Relaxed structures from a DFT study of these cases:
- tetrakis(ethylmethylamido)hafnium adsorbed on a full inhibitor layer of trimethoxy(propyl)silane (bound by Si(nPr)(OMe)3 → SiC6H15O3* + ½ H2; 1.9 per nm²) on bare Ru(0001)
- the reaction Hf(NEtMe)4 → C12H31HfN4* + H* (by C-H scission; Hf(NEtMe)4 = tetrakis(ethylmethylamido)hafnium) at a full inhibitor layer of trimethoxy(propyl)silane (bound by Si(nPr)(OMe)3 → SiC6H15O3* + ½ H2; 1.9 per nm²) on bare Ru(0001)
- the reaction Hf(NEtMe)4 → Hf(NEtMe)3* + NEtMe* (Hf(NEtMe)4 = tetrakis(ethylmethylamido)hafnium) at a full inhibitor layer of trimethoxy(propyl)silane (bound by Si(nPr)(OMe)3 → SiC6H15O3* + ½ H2; 1.9 per nm²) on bare Ru(0001)
- the reaction [C6H15O3Si]* + Hf(NEtMe)4 → NEtMe* + [C6H15O3Si]Hf(NEtMe)3* (Hf(NEtMe)4 = tetrakis(ethylmethylamido)hafnium) at a full inhibitor layer of trimethoxy(propyl)silane (bound by Si(nPr)(OMe)3 → SiC6H15O3* + ½ H2; 1.9 per nm²) on bare Ru(0001)
- tetrakis(ethylmethylamido)hafnium adsorbed on a full inhibitor layer of trimethoxy(propyl)silane (bound by Si(nPr)(OMe)3 → SiC6H15O3* + ½ H2; 1.9 per nm²), less one molecule per cell, on bare Ru(0001)
- the reaction Hf(NEtMe)4 → C12H31HfN4* + H* (by C-H scission; Hf(NEtMe)4 = tetrakis(ethylmethylamido)hafnium) at a full inhibitor layer of trimethoxy(propyl)silane (bound by Si(nPr)(OMe)3 → SiC6H15O3* + ½ H2; 1.9 per nm²), less one molecule per cell, on bare Ru(0001)

They can include metastable forms and reference structures, such as a clean host or a free molecule. Learned potentials proposed many of the starting structures, and made any amorphous part.

A slab (C30H77HfN4O9Ru100Si3), relaxed in r2SCAN+rVV10 with the first 50 atoms held:
224
Lattice="13.485 0 0 -6.7425 11.6784 0 0 0 32.5" pbc="T T F"
Ru 0 1.557 6
Ru 2.697 1.557 6
Ru 5.394 1.557 6
Ru 8.091 1.557 6
Ru 10.788 1.557 6
Ru -1.349 3.893 6
Ru 1.348 3.893 6
Ru 4.045 3.893 6
Ru 6.742 3.893 6
Ru 9.439 3.893 6
Ru -2.697 6.229 6
Ru 0 6.229 6
Ru 2.697 6.229 6
Ru 5.394 6.229 6
Ru 8.091 6.229 6
Ru -4.046 8.564 6
Ru -1.349 8.564 6
Ru 1.348 8.564 6
Ru 4.045 8.564 6
Ru 6.742 8.564 6
Ru -5.394 10.9 6
Ru -2.697 10.9 6
Ru 0 10.9 6
Ru 2.697 10.9 6
Ru 5.394 10.9 6
Ru 1.348 0.779 8.126
Ru 4.045 0.779 8.126
Ru 6.742 0.779 8.126
Ru 9.439 0.779 8.126
Ru 12.136 0.779 8.126
Ru 0 3.114 8.126
Ru 2.697 3.114 8.126
Ru 5.394 3.114 8.126
Ru 8.091 3.114 8.126
Ru 10.788 3.114 8.126
Ru -1.349 5.45 8.126
Ru 1.348 5.45 8.126
Ru 4.045 5.45 8.126
Ru 6.742 5.45 8.126
Ru 9.439 5.45 8.126
Ru -2.697 7.786 8.126
Ru 0 7.786 8.126
Ru 2.697 7.786 8.126
Ru 5.394 7.786 8.126
Ru 8.091 7.786 8.126
Ru -4.046 10.121 8.126
Ru -1.349 10.121 8.126
Ru 1.348 10.121 8.126
Ru 4.045 10.121 8.126
Ru 6.742 10.121 8.126
Ru -0.001 1.552 10.247
Ru 2.69 1.558 10.245
Ru 5.4 1.555 10.249
Ru -1.348 3.893 10.248
Ru 4.043 3.893 10.25
Ru -2.695 6.225 10.241
Ru 5.39 6.228 10.243
Ru -1.348 8.57 10.246
Ru 4.043 8.564 10.25
Ru -2.694 10.9 10.249
Ru 8.09 1.554 10.257
Ru 10.788 1.557 10.254
Ru 1.346 3.899 10.263
Ru 6.739 3.893 10.259
Ru 9.441 3.897 10.253
Ru -0.001 6.224 10.254
Ru 2.696 6.228 10.259
Ru 8.09 6.241 10.256
Ru -4.055 8.569 10.268
Ru 1.347 8.559 10.258
Ru 6.748 8.564 10.256
Ru -5.392 10.895 10.268
Ru 0.004 10.906 10.254
Ru 2.691 10.9 10.265
Ru 5.391 10.905 10.25
Ru 1.354 0.793 12.279
Ru 4.017 0.802 12.276
Ru 9.47 0.796 12.348
Ru 12.133 0.776 12.269
Ru -0.005 3.085 12.331
Ru 2.723 3.094 12.282
Ru 5.359 3.128 12.305
Ru 8.107 3.142 12.288
Ru 10.768 3.119 12.279
Ru 4.059 5.448 12.293
Ru 6.734 5.428 12.302
Ru 9.427 5.423 12.283
Ru 1.379 5.464 12.346
Ru -2.684 7.795 12.282
Ru -0.004 7.8 12.277
Ru 2.73 7.784 12.287
Ru 5.349 7.782 12.283
Ru -4.016 10.14 12.348
Ru -1.347 10.107 12.272
Ru 1.348 10.081 12.345
Ru 4.054 10.111 12.276
Ru 6.702 10.136 12.342
Ru 6.72 0.799 12.352
Ru -1.381 5.467 12.353
Ru 8.08 7.759 12.366
C 6.491 0.756 14.515
H 5.358 2.625 14.536
C -1.528 5.631 14.517
H 6.817 5.757 14.486
H -2.413 7.62 14.466
C 8.033 7.559 14.544
O 9.44 0.737 14.632
O -0.094 3.113 14.595
O 1.342 10.107 14.624
O 6.701 10.129 14.63
H -1.024 11.665 14.645
H 7.859 3.18 14.707
O 1.316 5.467 14.663
H 5.891 7.225 14.744
H -0.672 7.62 14.662
O -4.1 10.102 14.656
H 3.355 0.355 14.778
H 0.416 1.143 14.812
H -2.452 5.109 14.81
H 8.964 7.048 14.833
H 4.744 10.7 14.784
H 2.905 8.771 14.859
H 3.161 6.266 15.042
C 6.839 6.736 15.024
C -1.581 7.083 14.984
Si 8.027 0.016 15.126
H 11.34 1.349 15.078
Si -0.089 4.707 15.111
Si 8.031 9.27 15.149
C 6.063 2.06 15.189
H 1.727 2.282 15.189
H 10.106 2.619 15.167
H 3.079 4.504 15.208
C 0.652 2.1 15.289
C 10.317 1.568 15.392
C 2.545 5.439 15.406
H 1.307 8.195 15.383
C 1.977 9.057 15.368
C 5.507 10.235 15.417
C -3.54 11.168 15.434
C 7.208 2.978 15.574
H 5.158 9.247 15.729
H -2.577 10.842 15.837
H 6.843 3.941 15.923
H 5.464 1.844 16.089
H 0.368 2.079 16.344
H 5.703 10.851 16.297
H -4.213 11.443 16.251
H 7.825 2.541 16.366
H 2.193 9.391 16.385
H 10.185 1.367 16.458
H 2.335 5.546 16.472
C 6.83 6.427 16.518
C -1.78 7.303 16.483
H -1.909 8.366 16.708
O 0.073 4.568 16.754
H 5.995 5.776 16.796
H 7.759 5.927 16.809
H -2.672 6.773 16.83
O 7.898 9.542 16.775
O 1.473 11.659 16.771
H -1.608 3.326 16.896
H -0.923 6.932 17.051
H 6.742 7.344 17.101
H 0.026 10.234 17.271
H 2.247 3.219 17.508
C -0.985 3.992 17.505
H 4.023 7.686 17.496
H 6.319 0.249 17.59
H 3.69 2.173 17.616
H 3.864 3.921 17.584
H -4.487 7.982 17.61
C 0.406 11.211 17.595
C -4.739 9.032 17.783
H -3.808 9.607 17.843
H -1.628 4.77 17.924
C 3.237 3.107 17.978
H 1.671 7.078 17.959
H 6.093 3.254 18.242
H -0.56 3.41 18.327
H 7.549 4.226 18.336
C 4.16 7.603 18.588
H 0.779 11.116 18.616
H -5.257 9.114 18.741
H 2.695 0.478 18.774
H 5.218 7.399 18.766
C 6.781 3.732 18.948
C 1.923 6.91 19.022
H 3.926 8.591 19.017
H 8.029 1.977 19.144
H 1.119 4.908 19.059
N 3.326 6.567 19.162
N 3.159 3.183 19.426
H -0.048 6.163 19.478
H 1.732 7.876 19.524
H 1.243 2.34 19.572
C 0.993 5.853 19.589
H 7.535 6.246 19.636
N 6.055 4.735 19.709
C 2.687 0.766 19.827
C 7.443 2.64 19.786
C 2.252 2.219 20.007
Hf 4.059 4.883 20.088
H 3.693 0.615 20.228
H 2.002 0.092 20.346
H 6.69 2.042 20.303
C 6.928 5.689 20.367
H 8.119 3.059 20.535
H 1.179 5.683 20.654
H 6.342 6.422 20.932
H 2.154 2.44 21.075
H 7.62 5.219 21.081
H 4.417 2.541 21.899
H 2.731 7.029 21.85
N 3.721 5.188 22.089
H 5.897 3.453 22.207
C 3.034 6.34 22.641
C 4.961 3.117 22.655
C 4.141 4.293 23.154
H 2.133 6.046 23.202
H 3.677 6.896 23.339
H 5.199 2.437 23.475
H 3.256 3.921 23.697
H 4.733 4.851 23.898

A slab (C30H77HfN4O9Ru100Si3), relaxed in r2SCAN+rVV10 with the first 50 atoms held:
224
Lattice="13.485 0 0 -6.7425 11.6784 0 0 0 32.5" pbc="T T F"
Ru 0 1.557 6
Ru 2.697 1.557 6
Ru 5.394 1.557 6
Ru 8.091 1.557 6
Ru 10.788 1.557 6
Ru -1.349 3.893 6
Ru 1.348 3.893 6
Ru 4.045 3.893 6
Ru 6.742 3.893 6
Ru 9.439 3.893 6
Ru -2.697 6.229 6
Ru 0 6.229 6
Ru 2.697 6.229 6
Ru 5.394 6.229 6
Ru 8.091 6.229 6
Ru -4.046 8.564 6
Ru -1.349 8.564 6
Ru 1.348 8.564 6
Ru 4.045 8.564 6
Ru 6.742 8.564 6
Ru -5.394 10.9 6
Ru -2.697 10.9 6
Ru 0 10.9 6
Ru 2.697 10.9 6
Ru 5.394 10.9 6
Ru 1.348 0.779 8.126
Ru 4.045 0.779 8.126
Ru 6.742 0.779 8.126
Ru 9.439 0.779 8.126
Ru 12.136 0.779 8.126
Ru 0 3.114 8.126
Ru 2.697 3.114 8.126
Ru 5.394 3.114 8.126
Ru 8.091 3.114 8.126
Ru 10.788 3.114 8.126
Ru -1.349 5.45 8.126
Ru 1.348 5.45 8.126
Ru 4.045 5.45 8.126
Ru 6.742 5.45 8.126
Ru 9.439 5.45 8.126
Ru -2.697 7.786 8.126
Ru 0 7.786 8.126
Ru 2.697 7.786 8.126
Ru 5.394 7.786 8.126
Ru 8.091 7.786 8.126
Ru -4.046 10.121 8.126
Ru -1.349 10.121 8.126
Ru 1.348 10.121 8.126
Ru 4.045 10.121 8.126
Ru 6.742 10.121 8.126
Ru -0.001 1.55 10.25
Ru 2.691 1.557 10.248
Ru 5.398 1.552 10.247
Ru -1.344 3.894 10.248
Ru -2.692 6.226 10.24
Ru 5.388 6.229 10.244
Ru -1.348 8.571 10.244
Ru 4.04 8.564 10.249
Ru 8.09 1.557 10.25
Ru 10.791 1.555 10.256
Ru 1.346 3.897 10.263
Ru 4.043 3.894 10.251
Ru 6.743 3.894 10.253
Ru 9.441 3.895 10.252
Ru 0.002 6.223 10.259
Ru 2.695 6.228 10.263
Ru 8.09 6.241 10.252
Ru -4.058 8.568 10.266
Ru 1.347 8.563 10.263
Ru 6.743 8.565 10.25
Ru -5.393 10.896 10.27
Ru -2.694 10.9 10.253
Ru 0.004 10.903 10.251
Ru 2.69 10.901 10.27
Ru 5.392 10.905 10.253
Ru 1.355 0.792 12.286
Ru 4.015 0.795 12.281
Ru 6.714 0.805 12.347
Ru 9.465 0.807 12.349
Ru 12.136 0.771 12.272
Ru -0.005 3.08 12.336
Ru 2.715 3.082 12.281
Ru 5.368 3.122 12.306
Ru 8.121 3.146 12.275
Ru 10.773 3.122 12.279
Ru 6.744 5.438 12.305
Ru 9.436 5.418 12.278
Ru 1.385 5.457 12.348
Ru 4.063 5.465 12.293
Ru -2.682 7.802 12.274
Ru 0.001 7.802 12.284
Ru 2.73 7.788 12.294
Ru 5.348 7.778 12.278
Ru -1.351 10.113 12.272
Ru 1.347 10.099 12.344
Ru 4.051 10.108 12.279
Ru 6.705 10.124 12.348
Ru -1.372 5.476 12.357
Ru 8.077 7.749 12.353
Ru -4.018 10.134 12.351
H 5.45 2.868 14.326
H 6.97 5.592 14.335
C 6.474 0.94 14.506
C -1.444 5.702 14.52
C 8.155 7.443 14.511
H -2.222 7.736 14.498
O 9.404 0.794 14.641
O -0.145 3.11 14.603
H -0.471 7.645 14.579
O 6.692 10.012 14.632
O 1.258 10.201 14.631
H 5.61 0.3 14.726
O 1.39 5.362 14.677
H 9.172 7.072 14.712
O -4.132 10.026 14.663
H 3.271 0.288 14.837
H -2.395 5.248 14.836
H 2.152 8.358 14.807
H -0.019 1.092 14.938
H 7.098 2.983 14.941
H 3.408 5.619 14.922
H 4.84 10.835 14.918
H 11.164 1.76 15.021
C 6.198 2.356 14.998
H 2.879 3.927 14.977
C -1.391 7.162 14.966
Si 7.964 0.117 15.124
Si -0.066 4.696 15.123
C 7.145 6.438 15.059
Si 8.022 9.142 15.135
H 1.502 1.973 15.173
H 9.719 2.763 15.229
H 6.153 6.886 15.187
H 4.919 9.086 15.208
C 0.421 2.011 15.335
C 2.625 4.947 15.289
C 5.449 10.033 15.348
C 10.139 1.765 15.397
C 1.823 9.172 15.461
C -3.594 11.08 15.47
H -2.618 10.767 15.852
H 2.674 9.553 16.03
H 1.058 8.8 16.146
H 8.573 5.267 16.181
C 7.599 5.745 16.338
H -4.264 11.312 16.302
H 0.201 2.116 16.399
C 5.567 2.45 16.386
H 2.548 5.011 16.376
H 5.641 10.216 16.407
H 10.109 1.503 16.456
H 4.708 1.776 16.461
C -1.462 7.415 16.474
H 5.205 3.462 16.594
H 6.892 4.972 16.645
H -1.552 8.484 16.69
O 8.173 0.094 16.763
O 0.077 4.574 16.768
H 4.177 7.045 16.787
O 7.867 9.336 16.769
H -2.329 6.905 16.904
H -1.906 3.947 17.015
H -0.571 7.035 16.979
H 6.282 2.176 17.165
H 7.7 6.458 17.159
H 1.866 6.8 17.333
H -0.571 11.451 17.27
H -4.159 7.978 17.384
H 2.718 2.042 17.605
C -1.001 4.169 17.593
C -4.703 8.858 17.735
C 0.442 11.291 17.656
H 0.581 10.224 17.846
H 1.848 3.54 17.917
C 4.385 7.072 17.87
H 5.406 6.712 18.015
H -3.973 9.634 17.992
H -0.719 3.274 18.154
H 4.368 8.128 18.175
H -1.239 4.963 18.307
C 2.248 2.644 18.395
C 2.062 6.679 18.411
H 7.28 0.147 18.604
N 3.444 6.254 18.609
H 8.229 8.59 18.639
H 3.683 0.31 18.723
H 7.952 3.199 18.724
H 5.901 4.495 18.681
H 1.387 5.875 18.733
H 1.393 2.06 18.779
H 2.281 8.81 18.818
H 5.18 1.197 19.002
H 0.629 8.203 18.962
C 1.679 7.96 19.145
H 7.165 5.472 19.408
C 4.309 0.766 19.494
N 3.157 2.993 19.462
C 6.531 4.586 19.585
C 7.418 3.348 19.666
H 6.816 2.459 19.869
Hf 3.73 4.855 20.079
H 0.453 4.184 20.243
H 1.818 7.835 20.22
H -2.1 11.65 20.166
C 3.551 1.843 20.263
H 8.162 3.443 20.459
H 2.656 1.385 20.72
N 5.657 4.806 20.726
H 4.177 2.194 21.093
H 1.127 2.983 21.342
C 0.538 3.901 21.295
N 2.498 5.369 21.619
H -0.464 3.69 21.67
H 7.096 5.801 21.91
H 3.996 6.831 21.919
C 6.351 4.993 21.977
C 1.184 5.009 22.104
H 0.531 5.899 22.082
H 6.88 4.09 22.309
C 3.048 6.492 22.359
H 2.369 7.357 22.361
H 5.643 5.258 22.764
H 1.238 4.708 23.163
H 3.256 6.235 23.409

A slab (C18H45O9Ru100Si3), relaxed in r2SCAN+rVV10 with the first 50 atoms held:
175
Lattice="13.485 0 0 -6.7425 11.6784 0 0 0 27.5" pbc="T T F"
Ru 0 1.557 6
Ru 2.697 1.557 6
Ru 5.394 1.557 6
Ru 8.091 1.557 6
Ru 10.788 1.557 6
Ru -1.349 3.893 6
Ru 1.348 3.893 6
Ru 4.045 3.893 6
Ru 6.742 3.893 6
Ru 9.439 3.893 6
Ru -2.697 6.229 6
Ru 0 6.229 6
Ru 2.697 6.229 6
Ru 5.394 6.229 6
Ru 8.091 6.229 6
Ru -4.046 8.564 6
Ru -1.349 8.564 6
Ru 1.348 8.564 6
Ru 4.045 8.564 6
Ru 6.742 8.564 6
Ru -5.394 10.9 6
Ru -2.697 10.9 6
Ru 0 10.9 6
Ru 2.697 10.9 6
Ru 5.394 10.9 6
Ru 1.348 0.779 8.126
Ru 4.045 0.779 8.126
Ru 6.742 0.779 8.126
Ru 9.439 0.779 8.126
Ru 12.136 0.779 8.126
Ru 0 3.114 8.126
Ru 2.697 3.114 8.126
Ru 5.394 3.114 8.126
Ru 8.091 3.114 8.126
Ru 10.788 3.114 8.126
Ru -1.349 5.45 8.126
Ru 1.348 5.45 8.126
Ru 4.045 5.45 8.126
Ru 6.742 5.45 8.126
Ru 9.439 5.45 8.126
Ru -2.697 7.786 8.126
Ru 0 7.786 8.126
Ru 2.697 7.786 8.126
Ru 5.394 7.786 8.126
Ru 8.091 7.786 8.126
Ru -4.046 10.121 8.126
Ru -1.349 10.121 8.126
Ru 1.348 10.121 8.126
Ru 4.045 10.121 8.126
Ru 6.742 10.121 8.126
Ru 2.692 1.552 10.242
Ru 5.399 1.553 10.25
Ru 8.094 1.555 10.249
Ru -2.69 6.227 10.234
Ru 0.003 6.221 10.237
Ru 5.39 6.229 10.237
Ru 8.086 6.242 10.247
Ru -1.351 8.57 10.242
Ru 4.045 8.565 10.244
Ru -0.003 1.555 10.256
Ru 10.789 1.557 10.279
Ru -1.348 3.892 10.263
Ru 1.348 3.894 10.251
Ru 4.046 3.893 10.256
Ru 6.74 3.89 10.257
Ru 9.442 3.889 10.253
Ru 2.698 6.228 10.253
Ru -4.057 8.57 10.257
Ru 1.35 8.57 10.269
Ru 6.744 8.566 10.25
Ru -5.395 10.898 10.269
Ru -2.692 10.9 10.255
Ru 0.006 10.902 10.255
Ru 2.69 10.903 10.282
Ru 5.393 10.907 10.26
Ru 1.352 0.793 12.289
Ru 4.015 0.791 12.275
Ru 12.146 0.757 12.287
Ru 0.033 3.11 12.336
Ru 2.709 3.111 12.289
Ru 5.366 3.12 12.309
Ru 8.086 3.137 12.268
Ru 10.774 3.133 12.343
Ru 6.741 5.429 12.299
Ru 9.421 5.448 12.254
Ru -1.344 5.508 12.337
Ru 1.401 5.452 12.28
Ru 4.03 5.453 12.305
Ru -2.688 7.797 12.268
Ru 0.005 7.776 12.292
Ru 2.725 7.766 12.293
Ru 5.349 7.772 12.274
Ru -4.022 10.134 12.346
Ru -1.355 10.104 12.275
Ru 4.056 10.11 12.281
Ru 6.718 0.796 12.354
Ru 9.463 0.784 12.357
Ru 8.086 7.743 12.351
Ru 1.348 10.096 12.354
Ru 6.706 10.122 12.35
H 0.085 7.522 14.308
H 5.216 2.625 14.42
H 7.129 5.504 14.417
C 6.443 0.836 14.511
C -1.422 5.898 14.487
C 8.141 7.427 14.517
O -0.04 3.263 14.583
O 10.791 3.392 14.599
H -2.474 6.18 14.646
O -4.137 10.048 14.63
H 5.632 0.111 14.676
O 9.362 0.809 14.722
H 2.693 8.624 14.739
O 6.694 9.966 14.668
O 1.289 10.137 14.681
H 3.208 0.331 14.794
H 6.059 6.846 14.758
H 9.134 7.026 14.778
H 4.669 10.169 14.763
H 8.796 3.1 14.908
H 11.398 0.853 14.967
H 6.844 2.919 15
H 9.298 4.801 14.97
C 7.056 6.462 14.999
H 0.457 1.319 15.07
C 6.025 2.197 15.066
Si -1.305 4.198 15.087
C -0.537 6.99 15.081
H -2.08 8.485 15.12
Si 8.055 9.13 15.132
Si 7.943 0.061 15.162
H 1.776 2.511 15.162
C 9.577 3.779 15.246
C 5.461 9.685 15.34
C 0.72 2.338 15.377
H 5.253 8.612 15.364
C 2.059 9.186 15.435
C -3.617 11.119 15.428
C 10.505 0.786 15.595
H 0.247 6.57 15.728
C -1.339 8.059 15.808
H -2.626 10.832 15.788
H 1.384 8.496 15.94
H -0.71 8.881 16.157
H 2.681 9.687 16.179
H 3.781 11.548 16.179
H 10.467 1.63 16.28
H 9.691 3.7 16.332
H -4.278 11.326 16.273
H 0.503 2.496 16.433
H 5.506 10.084 16.355
C 5.461 2.196 16.487
C 7.095 6.067 16.476
H 4.649 1.471 16.585
H 5.057 3.179 16.743
O -1.24 4.004 16.726
H 6.359 5.287 16.686
H -1.869 7.64 16.666
O 8.103 0.046 16.809
H 8.08 5.687 16.762
O 7.98 9.316 16.774
H 6.873 6.926 17.114
H 6.232 1.943 17.217
H -2.531 5.532 17.329
H -4.212 7.774 17.323
H -0.581 11.103 17.267
C -1.682 4.942 17.688
C -4.545 8.763 17.655
H -3.666 9.413 17.732
C 0.438 11.084 17.67
H 0.726 10.041 17.839
H -0.875 5.631 17.956
H -1.99 4.398 18.583
H -4.996 8.665 18.644
H 0.437 11.604 18.629

A slab (C30H77HfN4O9Ru100Si3), relaxed in r2SCAN+rVV10 with the first 50 atoms held:
224
Lattice="13.485 0 0 -6.7425 11.6784 0 0 0 32.5" pbc="T T F"
Ru 0 1.557 6
Ru 2.697 1.557 6
Ru 5.394 1.557 6
Ru 8.091 1.557 6
Ru 10.788 1.557 6
Ru -1.349 3.893 6
Ru 1.348 3.893 6
Ru 4.045 3.893 6
Ru 6.742 3.893 6
Ru 9.439 3.893 6
Ru -2.697 6.229 6
Ru 0 6.229 6
Ru 2.697 6.229 6
Ru 5.394 6.229 6
Ru 8.091 6.229 6
Ru -4.046 8.564 6
Ru -1.349 8.564 6
Ru 1.348 8.564 6
Ru 4.045 8.564 6
Ru 6.742 8.564 6
Ru -5.394 10.9 6
Ru -2.697 10.9 6
Ru 0 10.9 6
Ru 2.697 10.9 6
Ru 5.394 10.9 6
Ru 1.348 0.779 8.126
Ru 4.045 0.779 8.126
Ru 6.742 0.779 8.126
Ru 9.439 0.779 8.126
Ru 12.136 0.779 8.126
Ru 0 3.114 8.126
Ru 2.697 3.114 8.126
Ru 5.394 3.114 8.126
Ru 8.091 3.114 8.126
Ru 10.788 3.114 8.126
Ru -1.349 5.45 8.126
Ru 1.348 5.45 8.126
Ru 4.045 5.45 8.126
Ru 6.742 5.45 8.126
Ru 9.439 5.45 8.126
Ru -2.697 7.786 8.126
Ru 0 7.786 8.126
Ru 2.697 7.786 8.126
Ru 5.394 7.786 8.126
Ru 8.091 7.786 8.126
Ru -4.046 10.121 8.126
Ru -1.349 10.121 8.126
Ru 1.348 10.121 8.126
Ru 4.045 10.121 8.126
Ru 6.742 10.121 8.126
Ru 2.695 1.548 10.24
Ru 5.401 1.55 10.24
Ru 8.095 1.557 10.245
Ru 1.343 3.893 10.25
Ru 4.045 3.897 10.239
Ru 6.745 3.894 10.247
Ru 9.441 3.892 10.249
Ru -2.688 6.229 10.238
Ru 0.009 6.215 10.248
Ru 5.397 6.231 10.246
Ru 8.086 6.244 10.249
Ru -1.348 8.569 10.245
Ru 6.743 8.566 10.247
Ru -2.69 10.894 10.25
Ru -0.006 1.552 10.251
Ru 10.788 1.556 10.275
Ru -1.348 3.897 10.264
Ru 2.688 6.218 10.259
Ru -4.058 8.572 10.258
Ru 1.348 8.568 10.267
Ru 4.041 8.567 10.251
Ru -5.394 10.896 10.263
Ru 0.005 10.902 10.25
Ru 2.689 10.905 10.284
Ru 5.39 10.91 10.257
Ru 1.346 0.783 12.28
Ru 4.02 0.79 12.268
Ru 6.71 0.811 12.342
Ru 12.146 0.765 12.282
Ru 2.766 3.035 12.286
Ru 5.374 3.122 12.291
Ru 8.086 3.144 12.261
Ru 10.763 3.132 12.337
Ru 6.753 5.429 12.294
Ru -1.365 5.518 12.348
Ru 4.085 5.468 12.296
Ru 9.429 5.452 12.252
Ru -2.687 7.802 12.266
Ru -0.003 7.788 12.287
Ru 2.739 7.792 12.292
Ru 5.361 7.783 12.269
Ru -4.023 10.138 12.342
Ru -1.348 10.1 12.276
Ru 4.05 10.117 12.287
Ru 6.702 10.126 12.342
Ru 9.458 0.786 12.355
Ru -0.031 3.077 12.357
Ru 1.444 5.499 12.411
Ru 8.086 7.752 12.359
Ru 1.335 10.11 12.353
H 1.459 3.873 13.163
H 5.134 2.741 14.347
H -0.076 7.505 14.434
C 6.372 0.961 14.481
H 7.201 5.533 14.456
C 1.949 5.735 14.508
C -1.556 5.89 14.509
C 8.165 7.478 14.533
O -0.22 3.166 14.599
O 10.685 3.389 14.607
H -2.635 6.081 14.627
O 6.664 10.001 14.638
O -4.178 10.114 14.623
H 5.546 0.26 14.668
O 9.3 0.849 14.737
H 4.061 5.18 14.668
H 2.056 6.8 14.722
O 1.144 10.244 14.689
H 4.649 10.276 14.747
H 3.184 0.391 14.788
H 6.118 6.842 14.832
H 9.174 7.122 14.79
H -2.284 8.589 14.818
H 2.703 8.912 14.822
H 6.788 3.067 14.854
H 8.691 3.099 14.908
H 9.19 4.799 14.948
H 11.322 0.885 15.032
C 5.976 2.347 14.981
H 1.022 5.406 14.985
C 7.128 6.481 15.049
H 1.509 2.19 15.07
H 2.936 3.906 15.119
Si -1.416 4.186 15.113
Si 8.028 9.183 15.134
Si 7.846 0.169 15.159
H 0.045 1.202 15.208
C 9.469 3.783 15.238
C 3.09 4.99 15.194
C -0.801 7.055 15.155
H 5.171 8.652 15.207
C 5.418 9.714 15.282
C 0.466 2.196 15.394
C -3.66 11.181 15.424
C 1.905 9.307 15.458
C 10.419 0.804 15.639
C -1.699 8.171 15.648
H 1.249 8.493 15.766
H -2.679 10.888 15.807
H -0.158 6.718 15.978
H -1.112 8.989 16.078
H 3.681 11.552 16.202
H 10.367 1.634 16.342
H 9.578 3.721 16.326
H 4.805 6.76 16.316
H 3.185 7.467 16.275
H 2.333 9.78 16.347
H 5.472 10.024 16.329
H -4.335 11.396 16.253
C 5.459 2.418 16.416
H 0.375 2.464 16.444
H -2.397 7.813 16.411
C 7.236 6.094 16.525
H 4.648 1.702 16.576
H 5.07 3.418 16.634
N 3.24 5.362 16.597
O -1.317 3.996 16.744
C 3.802 6.698 16.746
O 7.965 0.164 16.811
H 6.56 5.268 16.766
H 8.253 5.783 16.779
O 7.897 9.412 16.766
H 6.255 2.195 17.131
H 2.393 1.874 17.181
H 6.976 6.936 17.171
H -0.768 11.352 17.22
H -2.286 5.761 17.3
H -4.347 7.933 17.551
C 0.238 11.262 17.648
C -1.775 4.896 17.737
H 0.844 0.084 17.838
H 3.899 6.983 17.802
H 1.459 7.334 17.804
C -4.696 8.948 17.76
H -3.824 9.607 17.841
H 0.449 10.2 17.818
C 2.383 1.571 18.234
H 3.198 0.831 18.343
H -0.92 5.246 18.321
H -2.471 4.376 18.4
H 0.232 1.607 18.515
Hf 2.966 4.688 18.507
H 6.991 0.102 18.609
C 1.053 0.886 18.552
H 8.264 8.944 18.718
C 1.104 7.179 18.825
H 0.007 7.28 18.807
N 2.667 2.736 19.044
H 6.593 4.65 19.142
H 5.436 3.329 19.243
N 1.505 5.872 19.305
H 1.492 8.005 19.44
H 1.066 0.439 19.547
N 4.616 5.202 19.622
H 5.812 6.954 19.626
C 5.732 4.271 19.72
H 4.091 7.198 19.986
C 4.934 6.518 20.133
C 2.845 2.41 20.448
H -0.187 5.737 20.54
H 3.628 1.645 20.581
C 0.895 5.529 20.583
H 0.986 4.449 20.736
H 1.93 2.032 20.921
H 3.16 3.296 21.007
H 6.969 3.198 21.133
C 6.198 3.972 21.144
H 5.149 6.516 21.21
H 6.628 4.854 21.622
H 1.424 7.341 21.67
H 5.369 3.621 21.761
C 1.502 6.258 21.78
H 2.559 6.002 21.88
H 0.99 5.98 22.703
